Relaxed structures: P63/mmc Mg(10-11) on C2/c Y2SiO5(10-1)

9 cells of Mg(10-11) on 2 of Y2SiO5(10-1), with [5-72-3] along [101]; the film is strained by +0.4% and +0.0% in the plane and −0.1% along its normal. The learned potential PET-MAD placed the film on the substrate, for up to three pairs of terminations. DFT then relaxed up to 6 Å on each side of the interface, with the rest of the substrate held and the rest of the film rigid, and the same atoms of each slab alone.

The strained slab of P63/mmc Mg(10-11) alone (Mg90), relaxed in r2SCAN+rVV10:
90
Lattice="0 12.4875 0 -13.4079 0 0 0 0 23.04" pbc="T T F"
Mg -0.381 0.712 6.446
Mg -7.83 2.099 6.446
Mg -1.871 3.487 6.446
Mg -9.32 4.875 6.446
Mg -3.361 6.262 6.446
Mg -10.81 7.649 6.446
Mg -4.851 9.037 6.446
Mg -12.3 10.425 6.446
Mg -6.34 11.812 6.446
Mg -10.653 0.602 6.804
Mg -4.694 1.989 6.804
Mg -12.143 3.377 6.804
Mg -6.184 4.764 6.804
Mg -0.225 6.152 6.804
Mg -7.674 7.539 6.804
Mg -1.715 8.927 6.804
Mg -9.164 10.314 6.804
Mg -3.205 11.702 6.804
Mg -8.272 0.08 8.848
Mg -2.313 1.468 8.848
Mg -9.762 2.855 8.848
Mg -3.803 4.243 8.848
Mg -11.252 5.63 8.848
Mg -5.293 7.018 8.848
Mg -12.742 8.405 8.848
Mg -6.782 9.793 8.848
Mg -0.823 11.18 8.848
Mg -12.553 1.374 9.27
Mg -6.594 2.762 9.27
Mg -0.635 4.149 9.27
Mg -8.084 5.537 9.27
Mg -2.125 6.924 9.27
Mg -9.574 8.312 9.27
Mg -3.615 9.699 9.27
Mg -11.063 11.087 9.27
Mg -5.104 12.474 9.27
Mg -10.169 0.853 11.317
Mg -4.211 2.241 11.317
Mg -11.659 3.628 11.317
Mg -5.7 5.016 11.317
Mg -13.149 6.403 11.317
Mg -7.19 7.791 11.317
Mg -1.231 9.178 11.317
Mg -8.68 10.566 11.317
Mg -2.721 11.953 11.317
Mg -7.002 0.755 11.719
Mg -1.043 2.143 11.719
Mg -8.492 3.53 11.719
Mg -2.533 4.918 11.719
Mg -9.982 6.305 11.719
Mg -4.023 7.693 11.719
Mg -11.472 9.08 11.719
Mg -5.513 10.468 11.719
Mg -12.961 11.855 11.719
Mg -4.619 0.237 13.722
Mg -12.068 1.625 13.722
Mg -6.109 3.013 13.722
Mg -0.15 4.4 13.722
Mg -7.599 5.788 13.722
Mg -1.64 7.175 13.722
Mg -9.088 8.563 13.722
Mg -3.129 9.95 13.722
Mg -10.578 11.338 13.722
Mg -1.451 0.143 14.144
Mg -8.899 1.53 14.144
Mg -2.94 2.918 14.144
Mg -10.389 4.306 14.144
Mg -4.43 5.693 14.144
Mg -11.879 7.08 14.144
Mg -5.92 8.468 14.144
Mg -13.369 9.855 14.144
Mg -7.41 11.243 14.144
Mg -6.513 1.013 16.176
Mg -0.554 2.4 16.176
Mg -8.002 3.788 16.176
Mg -2.043 5.175 16.176
Mg -9.492 6.563 16.176
Mg -3.533 7.95 16.176
Mg -10.982 9.338 16.176
Mg -5.023 10.725 16.176
Mg -12.472 12.113 16.176
Mg -3.375 0.906 16.524
Mg -10.824 2.293 16.524
Mg -4.864 3.681 16.524
Mg -12.313 5.068 16.524
Mg -6.354 6.456 16.524
Mg -0.395 7.843 16.524
Mg -7.844 9.231 16.524
Mg -1.885 10.618 16.524
Mg -9.334 12.006 16.524

The interface (Mg90O160Si32Y64), relaxed in r2SCAN+rVV10:
346
Lattice="0 12.4875 0 -13.4079 0 0 0 0 44.8" pbc="T T F"
O -9.46 6.205 6.667
O -2.756 6.205 6.667
O -7.301 12.444 6.669
O -0.597 12.444 6.669
O -12.034 5.324 7.106
O -5.33 5.324 7.106
O -11.432 11.562 7.103
O -4.728 11.562 7.103
Y -9.258 11.778 7.25
Y -2.554 11.778 7.25
Y -7.505 5.537 7.253
Y -0.8 5.537 7.253
Si -10.624 5.902 7.735
Si -3.92 5.902 7.735
Si -12.84 12.144 7.736
Si -6.136 12.144 7.736
O -7.407 3.556 7.859
O -0.704 3.556 7.859
O -9.353 9.799 7.86
O -2.649 9.799 7.86
Y -11.947 3.179 8.367
Y -5.243 3.179 8.367
Y -11.516 9.421 8.367
Y -4.812 9.421 8.367
O -12.511 0.965 8.674
O -5.807 0.965 8.674
O -10.191 4.616 8.675
O -3.487 4.616 8.675
O -10.945 7.208 8.677
O -4.24 7.208 8.677
O -13.268 10.86 8.682
O -6.564 10.86 8.682
O -7.731 5.846 9.392
O -1.027 5.846 9.392
O -9.031 12.091 9.388
O -2.327 12.091 9.388
O -10.101 2.072 9.508
O -3.397 2.072 9.508
O -13.364 8.314 9.509
O -6.66 8.314 9.509
Y -8.448 3.655 9.787
Y -1.744 3.655 9.787
Y -8.31 9.901 9.787
Y -1.606 9.901 9.787
Si -9.475 0.823 10.339
Si -2.771 0.823 10.339
O -12.797 3.321 10.298
O -6.093 3.321 10.298
Si -7.286 7.066 10.343
Si -0.582 7.066 10.343
O -10.667 9.565 10.298
O -3.963 9.565 10.298
Y -12.61 1.146 10.964
Y -5.906 1.146 10.964
Y -10.854 7.391 10.966
Y -4.15 7.391 10.966
O -8.174 1.468 11.099
O -1.47 1.468 11.099
O -8.587 7.712 11.101
O -1.883 7.712 11.101
O -10.54 0.327 11.458
O -3.836 0.327 11.458
O -12.926 6.572 11.465
O -6.222 6.572 11.465
O -10.487 5.271 11.7
O -3.783 5.271 11.7
O -12.979 11.515 11.7
O -6.275 11.515 11.7
O -8.118 4.165 12.103
O -1.414 4.165 12.103
O -8.642 10.408 12.103
O -1.938 10.408 12.103
Y -12.559 4.43 12.175
Y -5.855 4.43 12.175
Y -10.905 10.674 12.175
Y -4.201 10.674 12.175
Si -9.445 4.789 12.847
Si -2.741 4.789 12.847
Si -7.315 11.032 12.847
Si -0.611 11.032 12.847
O -12.759 2.274 12.918
O -6.055 2.274 12.918
O -10.705 8.518 12.918
O -4.001 8.518 12.918
Y -8.346 1.943 13.398
Y -1.642 1.943 13.398
Y -8.414 8.187 13.398
Y -1.71 8.187 13.398
O -10.065 3.474 13.589
O -3.361 3.474 13.589
O -13.399 9.718 13.589
O -6.695 9.718 13.589
O -9.074 6.005 13.84
O -2.37 6.005 13.84
O -7.686 12.249 13.84
O -0.982 12.249 13.84
O -12.426 4.715 14.427
O -5.722 4.715 14.427
O -11.038 10.959 14.427
O -4.334 10.959 14.427
O -10.047 1.002 14.678
O -3.344 1.002 14.678
O -6.713 7.246 14.678
O -0.009 7.246 14.678
Y -11.765 2.533 14.869
Y -5.062 2.533 14.869
Y -11.698 8.777 14.869
Y -4.994 8.777 14.869
O -7.353 2.202 15.349
O -0.649 2.202 15.349
O -9.407 8.446 15.349
O -2.703 8.446 15.349
Si -12.797 5.932 15.421
Si -6.093 5.932 15.421
Si -10.667 12.175 15.421
Si -3.963 12.175 15.421
Y -7.553 0.046 16.092
Y -0.849 0.046 16.092
Y -9.207 6.29 16.092
Y -2.503 6.29 16.092
O -11.994 0.312 16.164
O -5.29 0.312 16.164
O -11.47 6.556 16.164
O -4.766 6.556 16.164
O -7.142 5.444 16.567
O -0.438 5.444 16.567
O -9.618 11.688 16.567
O -2.914 11.688 16.567
O -9.618 4.157 16.767
O -2.914 4.157 16.767
O -7.142 10.4 16.767
O -0.438 10.4 16.767
O -11.994 3.046 17.169
O -5.29 3.046 17.169
Y -7.553 3.311 17.242
Y -0.849 3.311 17.242
O -11.47 9.289 17.169
O -4.766 9.289 17.169
Y -9.207 9.555 17.242
Y -2.503 9.555 17.242
Si -10.667 3.669 17.913
Si -3.963 3.669 17.913
Si -12.797 9.913 17.913
Si -6.093 9.913 17.913
O -7.353 1.155 17.985
O -0.649 1.155 17.985
O -9.407 7.399 17.985
O -2.703 7.399 17.985
Y -11.765 0.824 18.465
Y -5.062 0.824 18.465
Y -11.698 7.068 18.465
Y -4.994 7.068 18.465
O -10.047 2.355 18.656
O -3.344 2.355 18.656
O -6.713 8.599 18.656
O -0.009 8.599 18.656
O -11.038 4.886 18.907
O -4.334 4.886 18.907
O -12.426 11.13 18.907
O -5.722 11.13 18.907
O -7.686 3.596 19.494
O -0.982 3.596 19.494
O -9.074 9.84 19.494
O -2.37 9.84 19.494
O -13.399 6.127 19.744
O -6.695 6.127 19.744
O -10.065 12.37 19.744
O -3.361 12.37 19.744
Y -8.346 1.414 19.935
Y -1.642 1.414 19.935
Y -8.414 7.658 19.935
Y -1.71 7.658 19.935
O -12.759 1.083 20.416
O -6.055 1.083 20.416
O -10.705 7.327 20.416
O -4.001 7.327 20.416
Si -7.315 4.812 20.487
Si -0.611 4.812 20.487
Si -9.445 11.056 20.487
Si -2.741 11.056 20.487
Y -10.9 5.158 21.155
Y -4.166 5.173 21.171
Y -12.586 11.428 21.167
Y -5.857 11.42 21.16
O -8.624 5.441 21.262
O -1.92 5.446 21.254
O -8.132 11.688 21.253
O -1.431 11.676 21.261
O -12.928 4.273 21.559
O -6.227 4.317 21.593
O -3.828 10.547 21.584
O -10.521 10.579 21.608
O -3.787 2.88 21.711
O -10.483 2.988 21.791
O -13.017 9.259 21.829
O -6.288 9.283 21.847
O -1.403 1.847 22.235
O -1.983 8.175 22.228
Y -10.924 8.463 22.231
O -8.12 1.932 22.256
Y -12.537 2.19 22.322
Y -5.875 2.219 22.294
O -8.654 8.206 22.266
Y -4.236 8.441 22.324
Si -2.717 2.549 22.877
Si -9.45 2.57 22.968
O -10.766 6.311 23.025
Si -7.331 8.84 23.015
Si -0.682 8.831 22.973
O -12.686 0.063 23.067
O -6.033 0.097 23.051
O -4.071 6.301 23.099
Y -8.32 12.279 23.549
Y -8.479 6.048 23.582
Y -1.821 6.023 23.643
Y -1.597 12.241 23.622
O -2.406 3.883 23.698
O -10.027 1.314 23.83
O -6.756 7.554 23.829
O -9.136 3.845 23.906
O -0.139 7.592 23.871
O -1.053 10.062 23.936
O -3.242 1.481 24.007
O -7.649 10.098 23.98
O -13.377 5.015 24.404
O -11.063 8.726 24.41
O -12.395 2.52 24.612
O -5.729 2.558 24.59
O -4.317 8.702 24.585
O -3.477 11.294 24.561
O -6.747 5.056 24.683
O -9.964 11.237 24.784
Y -11.817 6.585 24.934
Y -5.09 0.311 25.029
Y -11.795 0.289 25.097
Y -5.015 6.53 25.115
Si -13.023 3.792 25.406
Si -10.592 9.877 25.416
Si -6.323 3.746 25.535
Si -3.974 10.023 25.458
O -0.507 12.249 25.477
O -7.324 0.086 25.561
O -2.833 5.747 25.641
O -9.595 6.155 25.553
Y -3.051 3.473 25.767
Y -9.698 4.022 26.035
Y -0.697 10.238 26.151
Y -7.604 10.472 26.196
O -5.32 10.682 26.192
O -0.892 3.356 26.31
O -11.842 4.566 26.299
O -11.872 10.449 26.259
O -5.051 4.33 26.404
O -7.536 3.216 26.518
O -9.552 9.21 26.501
O -2.854 9.659 26.573
Mg -7.51 1.267 27.244
Mg -9.115 7.248 27.216
Mg -2.043 6.041 27.511
Mg -0.752 2.775 28.217
Mg -3.337 8.614 28.242
Mg -11.049 9.795 28.164
Mg -12.159 5.424 28.333
Mg -5.166 11.213 28.278
Mg -3.674 1.36 28.471
Mg -7.84 4.334 28.5
Mg -4.787 4.402 28.461
Mg -6.275 7.247 28.483
Mg -12.624 0.143 28.55
Mg -10.821 2.521 28.739
Mg -0.255 8.146 28.712
Mg -9.517 12.34 28.864
Mg -1.948 11.282 29.02
Mg -7.891 9.718 29.23
Mg -2.582 3.703 30.488
Mg -9.968 4.981 30.577
Mg -3.91 6.49 30.559
Mg -11.35 7.712 30.559
Mg -6.949 12.104 30.645
Mg -8.464 2.246 30.686
Mg -5.371 9.233 30.729
Mg -12.91 10.513 30.689
Mg -1.083 0.988 30.785
Mg -5.356 2.242 30.919
Mg -12.761 3.558 30.964
Mg -0.798 6.256 30.975
Mg -6.672 4.984 31.074
Mg -8.297 7.563 31.08
Mg -2.279 9.067 31.118
Mg -3.881 11.952 31.113
Mg -11.296 0.756 31.208
Mg -9.877 10.438 31.207
Mg -8.881 0.247 33.118
Mg -2.922 1.635 33.118
Mg -10.371 3.022 33.118
Mg -4.412 4.41 33.118
Mg -11.861 5.797 33.118
Mg -5.902 7.185 33.118
Mg -13.351 8.572 33.118
Mg -7.392 9.96 33.118
Mg -1.432 11.347 33.118
Mg -5.714 0.149 33.52
Mg -13.163 1.537 33.52
Mg -7.204 2.924 33.52
Mg -1.245 4.312 33.52
Mg -8.694 5.699 33.52
Mg -2.734 7.087 33.52
Mg -10.183 8.474 33.52
Mg -4.224 9.862 33.52
Mg -11.673 11.249 33.52
Mg -10.78 1.019 35.523
Mg -4.821 2.407 35.523
Mg -12.269 3.794 35.523
Mg -6.31 5.182 35.523
Mg -0.351 6.569 35.523
Mg -7.8 7.957 35.523
Mg -1.841 9.344 35.523
Mg -9.29 10.732 35.523
Mg -3.331 12.119 35.523
Mg -7.611 0.924 35.945
Mg -1.652 2.312 35.945
Mg -9.101 3.699 35.945
Mg -3.142 5.087 35.945
Mg -10.591 6.474 35.945
Mg -4.632 7.862 35.945
Mg -12.08 9.249 35.945
Mg -6.121 10.637 35.945
Mg -0.162 12.024 35.945
Mg -5.224 0.407 37.977
Mg -12.673 1.794 37.977
Mg -6.714 3.182 37.977
Mg -0.755 4.569 37.977
Mg -8.204 5.957 37.977
Mg -2.245 7.344 37.977
Mg -9.694 8.732 37.977
Mg -3.735 10.119 37.977
Mg -11.183 11.507 37.977
Mg -2.086 0.3 38.325
Mg -9.535 1.687 38.325
Mg -3.576 3.075 38.325
Mg -11.025 4.462 38.325
Mg -5.066 5.85 38.325
Mg -12.515 7.237 38.325
Mg -6.556 8.625 38.325
Mg -0.597 10.012 38.325
Mg -8.045 11.4 38.325
